Relaxed structures from a DFT study of a Si dangling bond (backed by two Si and one O) near the interface of SiO2 on Si(001) (model 3)

They can include metastable forms and reference structures, such as a clean host or a free molecule. Learned potentials proposed many of the starting structures, and made any amorphous part.

A reaction's end (H7O69Si133, net moment 1 μB), relaxed in HSE06:
209
Lattice="10.8886 0 0 0 10.8886 0 0.5359 0.1607 30.0152" pbc="T T T"
O 2.812 8.17 0.175
O 8.294 2.691 0.285
Si 1.658 7.08 0.629
Si 4.426 4.088 0.678
Si 3.943 9.278 0.651
Si 1.426 1.283 0.787
Si 7.229 1.546 0.797
Si 9.409 3.777 0.817
Si 7.509 7.389 0.797
Si 9.204 9.133 0.794
Si 2.86 5.42 1.886
Si 8.338 5.512 2.005
Si 0.119 8.192 2.016
Si 5.61 8.197 1.956
Si 2.862 10.852 2.044
Si 0.077 2.632 2.128
Si 5.689 2.755 2.103
Si 8.306 10.849 2.124
Si 1.509 4.083 3.326
Si 4.25 6.767 3.294
Si 4.239 1.369 3.366
Si 6.994 4.162 3.432
Si 9.729 6.779 3.409
Si 1.475 9.532 3.408
Si 6.855 9.56 3.429
Si 9.659 1.291 3.502
Si 2.861 2.731 4.707
Si 2.877 8.132 4.682
Si 8.29 8.161 4.708
Si 5.55 0.031 4.792
Si 8.315 2.737 4.771
Si 0.184 5.419 4.753
Si 5.571 5.466 4.75
Si 0.151 10.857 4.818
Si 1.511 1.372 6.105
Si 6.937 1.389 6.121
Si 4.217 4.087 6.089
Si 9.697 4.071 6.114
Si 1.538 6.794 6.091
Si 6.943 6.82 6.102
Si 4.191 9.512 6.089
Si 9.641 9.499 6.115
Si 8.312 5.437 7.438
Si 0.142 8.142 7.436
Si 0.149 2.71 7.478
Si 5.576 2.742 7.459
Si 2.874 5.442 7.469
Si 5.572 8.179 7.455
Si 2.848 10.881 7.451
Si 8.298 10.893 7.462
Si 4.21 1.37 8.787
Si 9.66 1.355 8.837
Si 1.514 4.072 8.82
Si 6.953 4.09 8.814
Si 4.228 6.813 8.832
Si 9.678 6.785 8.795
Si 1.479 9.519 8.803
Si 6.921 9.547 8.817
Si 8.295 8.148 10.119
Si 2.88 2.719 10.172
Si 8.293 2.726 10.192
Si 5.604 5.449 10.175
Si 11.032 5.423 10.156
Si 2.843 8.179 10.175
Si 5.552 10.928 10.156
Si 11.023 10.869 10.178
Si 1.522 1.347 11.513
Si 6.879 1.395 11.545
Si 4.25 4.084 11.533
Si 9.678 4.087 11.539
Si 1.503 6.769 11.517
Si 6.967 6.811 11.527
Si 9.628 9.491 11.489
Si 4.191 9.585 11.517
Si 11.061 2.705 12.845
Si 10.959 8.086 12.826
Si 5.579 8.217 12.802
Si 8.217 10.836 12.8
Si 2.911 5.446 12.882
Si 8.322 5.45 12.911
Si 2.852 10.919 12.942
Si 5.563 2.771 12.981
Si 9.602 1.311 14.051
Si 1.431 9.435 14.121
Si 1.561 4.05 14.211
Si 4.28 6.888 14.192
Si 6.883 9.52 14.241
Si 6.966 4.16 14.331
Si 9.656 6.79 14.319
Si 4.199 1.407 14.371
Si 10.876 10.748 15.372
Si 8.378 2.673 15.505
Si 2.817 8.171 15.506
Si 11.101 5.388 15.563
Si 5.759 5.757 15.639
Si 8.243 8.183 15.629
Si 3.035 2.967 15.744
Si 5.581 10.899 15.658
O 1.046 0.865 16.113
Si 10.105 3.649 16.75
Si 4.209 4.623 16.848
Si 7.265 1.152 16.9
Si 1.786 6.556 16.867
Si 4.003 9.631 16.871
Si 9.387 9.75 16.877
Si 0.808 2.011 17.23
O 2.324 2.602 17.23
Si 6.894 7.129 17.249
O 3.006 5.603 17.401
O 8.34 10.905 17.407
H 3.091 10.566 17.585
O 5.01 4.006 18.121
H 9.691 4.042 18.109
O 6.749 2.004 18.191
O 1.057 7.199 18.17
O 9.983 8.985 18.198
Si 5.36 8.538 18.38
O 11.171 1.255 18.557
Si 6.302 3.403 18.864
O 7.543 4.455 18.895
O 9.545 6.437 18.929
Si 10.605 7.671 18.922
Si 7.973 6.019 19.115
O 5.968 9.813 19.238
O 4.741 7.522 19.52
Si 10.901 1.236 20.144
O 5.832 3.109 20.364
O 11.035 8.12 20.412
O 9.316 1.17 20.52
O 0.654 2.587 20.715
O 7.709 6.322 20.701
Si 5.64 10.388 20.723
O 0.685 10.762 20.72
O 4.664 0.78 20.768
O 3.249 2.942 21.009
Si 4.546 7.659 21.128
Si 4.714 2.333 21.224
O 1.592 4.938 21.43
Si 10.925 9.423 21.361
O 7.031 10.863 21.365
O 3.031 7.238 21.488
O 4.9 9.191 21.535
Si 8.586 0.225 21.626
Si 1.785 3.321 21.588
O 9.347 9.688 21.617
O 5.515 6.68 21.96
Si 7.011 6.12 22.154
Si 2.324 6.058 22.335
O 6.982 4.566 22.625
O 5.211 2.533 22.752
O 0.778 9.151 22.758
O 8.736 0.907 23.072
O 1.552 2.791 23.091
O 3.463 5.248 23.148
O 7.719 6.982 23.329
O 1.322 6.687 23.424
Si 6.206 3.506 23.583
H 2.012 3.192 23.831
Si 0.657 8.062 23.939
O 10.015 7.757 24.265
O 7.214 2.564 24.414
Si 8.075 1.201 24.506
O 5.35 4.355 24.662
Si 3.928 5.104 24.675
Si 8.567 7.24 24.682
O 7.146 10.823 24.95
O 2.784 4.167 25.349
O 1.373 8.625 25.25
O 4.049 6.553 25.359
O 9.297 1.45 25.529
O 8.679 5.838 25.496
O 7.938 8.392 25.642
O 5.426 8.811 25.764
H 2.865 10.587 25.826
Si 6.859 9.564 25.938
O 0.748 2.693 26.148
Si 2.147 9.445 26.402
Si 4.522 7.645 26.455
Si 10.14 2.263 26.631
Si 1.999 3.589 26.634
O 9.357 3.652 26.952
Si 8.936 5.222 26.969
O 3.219 8.394 27.057
O 6.901 10.188 27.441
O 3.031 2.667 27.469
O 5.246 4.125 27.464
O 1.522 4.846 27.515
O 1.075 9.996 27.482
O 5.349 6.81 27.58
O 10.122 6.108 27.665
O 5.295 1.418 27.765
O 7.563 5.357 27.804
O 10.333 1.226 27.868
Si 4.521 2.802 28.077
Si 5.991 5.42 28.121
Si 6.114 0.224 28.512
Si 11.387 5.569 28.532
Si 11.1 10.85 28.545
O 1.335 6.701 29.335
O 10.059 9.846 29.279
O 5.086 10.167 29.332
H 7.759 7.288 29.383
O 7.164 0.935 29.505
O 10.74 4.486 29.53
O 1.198 0.524 29.69
O 4.442 3.056 29.674
O 5.776 5.317 29.729
H 2.184 3.768 29.928
H 2.352 4.498 29.929

A reaction's end (H7O69Si133, net moment 1 μB), relaxed in HSE06:
209
Lattice="10.8886 0 0 0 10.8886 0 0.5359 0.1607 30.0152" pbc="T T T"
O 2.81 8.206 0.161
O 8.312 2.71 0.281
H 1.724 4.334 0.51
Si 4.455 4.066 0.618
Si 1.634 7.13 0.573
Si 3.934 9.319 0.634
Si 1.307 1.283 0.728
Si 7.246 1.562 0.79
Si 9.419 3.794 0.846
Si 7.472 7.375 0.8
Si 9.156 9.105 0.765
Si 2.544 5.135 1.513
Si 5.584 8.211 1.942
Si 2.833 0.025 1.992
Si 8.323 5.52 2.013
Si 0.099 8.212 1.992
Si 5.693 2.768 2.094
Si 8.295 10.839 2.106
Si 0.043 2.62 2.175
Si 4.229 1.384 3.345
Si 4.274 6.819 3.33
Si 1.476 4.069 3.353
Si 6.987 4.167 3.433
Si 9.724 6.794 3.398
Si 1.459 9.57 3.367
Si 6.841 9.564 3.42
Si 9.626 1.268 3.51
Si 2.863 2.74 4.708
Si 2.846 8.16 4.659
Si 8.281 8.169 4.699
Si 5.534 0.04 4.775
Si 8.302 2.736 4.771
Si 0.172 5.438 4.753
Si 5.564 5.469 4.752
Si 0.141 10.857 4.819
Si 1.503 1.379 6.098
Si 6.919 1.393 6.117
Si 4.208 4.096 6.093
Si 9.688 4.076 6.108
Si 1.524 6.815 6.083
Si 6.94 6.829 6.101
Si 4.178 9.524 6.079
Si 9.631 9.502 6.114
Si 8.306 5.441 7.437
Si 11.018 8.15 7.439
Si 5.559 8.187 7.444
Si 2.837 10.89 7.448
Si 0.142 2.717 7.472
Si 5.566 2.749 7.459
Si 2.862 5.458 7.46
Si 8.286 10.9 7.456
Si 4.2 1.377 8.786
Si 9.651 1.362 8.831
Si 1.504 4.083 8.813
Si 6.945 4.095 8.813
Si 4.22 6.822 8.828
Si 9.67 6.788 8.796
Si 1.47 9.527 8.801
Si 6.91 9.552 8.811
Si 8.285 8.153 10.115
Si 2.87 2.729 10.168
Si 8.286 2.731 10.19
Si 11.024 5.428 10.156
Si 5.595 5.455 10.171
Si 2.835 8.186 10.172
Si 5.543 10.933 10.154
Si 11.013 10.877 10.174
Si 1.513 1.354 11.509
Si 6.873 1.399 11.543
Si 4.243 4.089 11.53
Si 9.671 4.09 11.538
Si 1.496 6.775 11.515
Si 6.958 6.816 11.525
Si 9.619 9.495 11.485
Si 4.184 9.59 11.515
Si 11.053 2.709 12.846
Si 10.952 8.09 12.823
Si 5.571 8.221 12.801
Si 8.21 10.839 12.8
Si 2.905 5.451 12.881
Si 8.315 5.454 12.908
Si 2.844 10.925 12.938
Si 5.557 2.774 12.977
Si 9.595 1.314 14.053
Si 1.425 9.439 14.118
Si 1.555 4.054 14.208
Si 4.275 6.892 14.191
Si 6.877 9.522 14.24
Si 6.96 4.162 14.329
Si 9.651 6.793 14.316
Si 4.193 1.41 14.368
Si 10.87 10.75 15.374
Si 8.371 2.675 15.507
Si 2.81 8.175 15.505
Si 11.095 5.39 15.562
Si 5.754 5.759 15.637
Si 8.239 8.184 15.628
Si 3.03 2.971 15.74
Si 5.574 10.9 15.657
O 1.041 0.865 16.116
Si 10.101 3.649 16.751
Si 4.203 4.626 16.845
Si 7.258 1.152 16.9
Si 1.78 6.559 16.866
Si 4 9.63 16.873
Si 9.382 9.75 16.879
Si 0.806 2.012 17.232
O 2.321 2.605 17.226
Si 6.895 7.125 17.248
O 3 5.606 17.398
O 8.335 10.907 17.405
H 3.091 10.563 17.591
O 5.003 4.006 18.118
H 9.689 4.044 18.109
O 6.737 2 18.192
O 1.051 7.202 18.17
O 9.977 8.985 18.201
Si 5.362 8.534 18.377
O 11.18 1.257 18.564
Si 6.292 3.401 18.863
O 7.538 4.448 18.888
O 9.542 6.436 18.931
Si 10.601 7.673 18.926
Si 7.971 6.01 19.115
O 5.974 9.808 19.234
O 4.749 7.516 19.518
Si 10.908 1.234 20.15
O 5.82 3.113 20.363
O 11.035 8.12 20.416
O 9.321 1.165 20.517
O 0.657 2.583 20.728
O 7.711 6.297 20.704
Si 5.646 10.383 20.718
O 0.69 10.759 20.727
O 4.666 0.774 20.756
O 3.247 2.931 21.039
Si 4.555 7.654 21.125
Si 4.716 2.322 21.229
O 1.591 4.938 21.442
Si 10.929 9.42 21.37
O 7.035 10.861 21.361
O 3.038 7.234 21.482
O 4.909 9.186 21.531
Si 8.59 0.224 21.626
Si 1.782 3.321 21.607
O 9.351 9.687 21.626
O 5.521 6.674 21.959
Si 7.012 6.098 22.157
Si 2.335 6.058 22.338
O 6.975 4.547 22.636
O 5.234 2.495 22.753
O 0.783 9.147 22.767
O 8.741 0.914 23.068
O 1.536 2.802 23.112
O 3.477 5.239 23.138
O 7.727 6.956 23.33
O 1.357 6.696 23.444
Si 6.21 3.478 23.594
H 1.97 3.229 23.854
Si 0.667 8.061 23.952
O 10.025 7.73 24.253
O 7.225 2.549 24.434
Si 8.104 1.194 24.514
O 5.33 4.314 24.664
Si 3.931 5.105 24.67
Si 8.584 7.204 24.679
O 7.198 10.804 24.968
O 4.092 6.561 25.331
O 1.351 8.636 25.277
O 2.747 4.229 25.357
O 9.346 1.44 25.517
O 8.708 5.794 25.48
O 7.954 8.349 25.646
O 5.449 8.824 25.764
Si 6.899 9.541 25.946
H 2.844 10.588 25.87
O 0.779 2.696 26.205
Si 4.551 7.646 26.44
Si 2.145 9.43 26.437
Si 10.169 2.234 26.65
Si 2.053 3.577 26.662
O 9.356 3.606 26.972
Si 8.979 5.186 26.956
O 3.238 8.374 27.047
O 3.153 2.628 27.364
O 5.341 4.125 27.417
O 6.96 10.141 27.459
O 10.208 6.037 27.606
O 5.389 6.809 27.557
O 1.101 9.959 27.558
O 5.403 1.4 27.686
O 1.642 4.772 27.657
O 7.626 5.384 27.812
O 10.349 1.179 27.875
Si 4.628 2.783 27.999
Si 6.046 5.428 28.099
Si 6.168 0.213 28.495
Si 0.555 5.565 28.549
Si 11.033 10.768 28.579
O 9.937 9.745 29.208
O 1.308 6.809 29.259
O 5.106 10.195 29.319
H 7.73 7.275 29.386
O 7.199 0.941 29.497
O 4.554 3.02 29.596
O 10.797 4.532 29.599
O 5.805 5.322 29.705
H 2.439 2.356 29.769
O 0.973 0.357 29.877
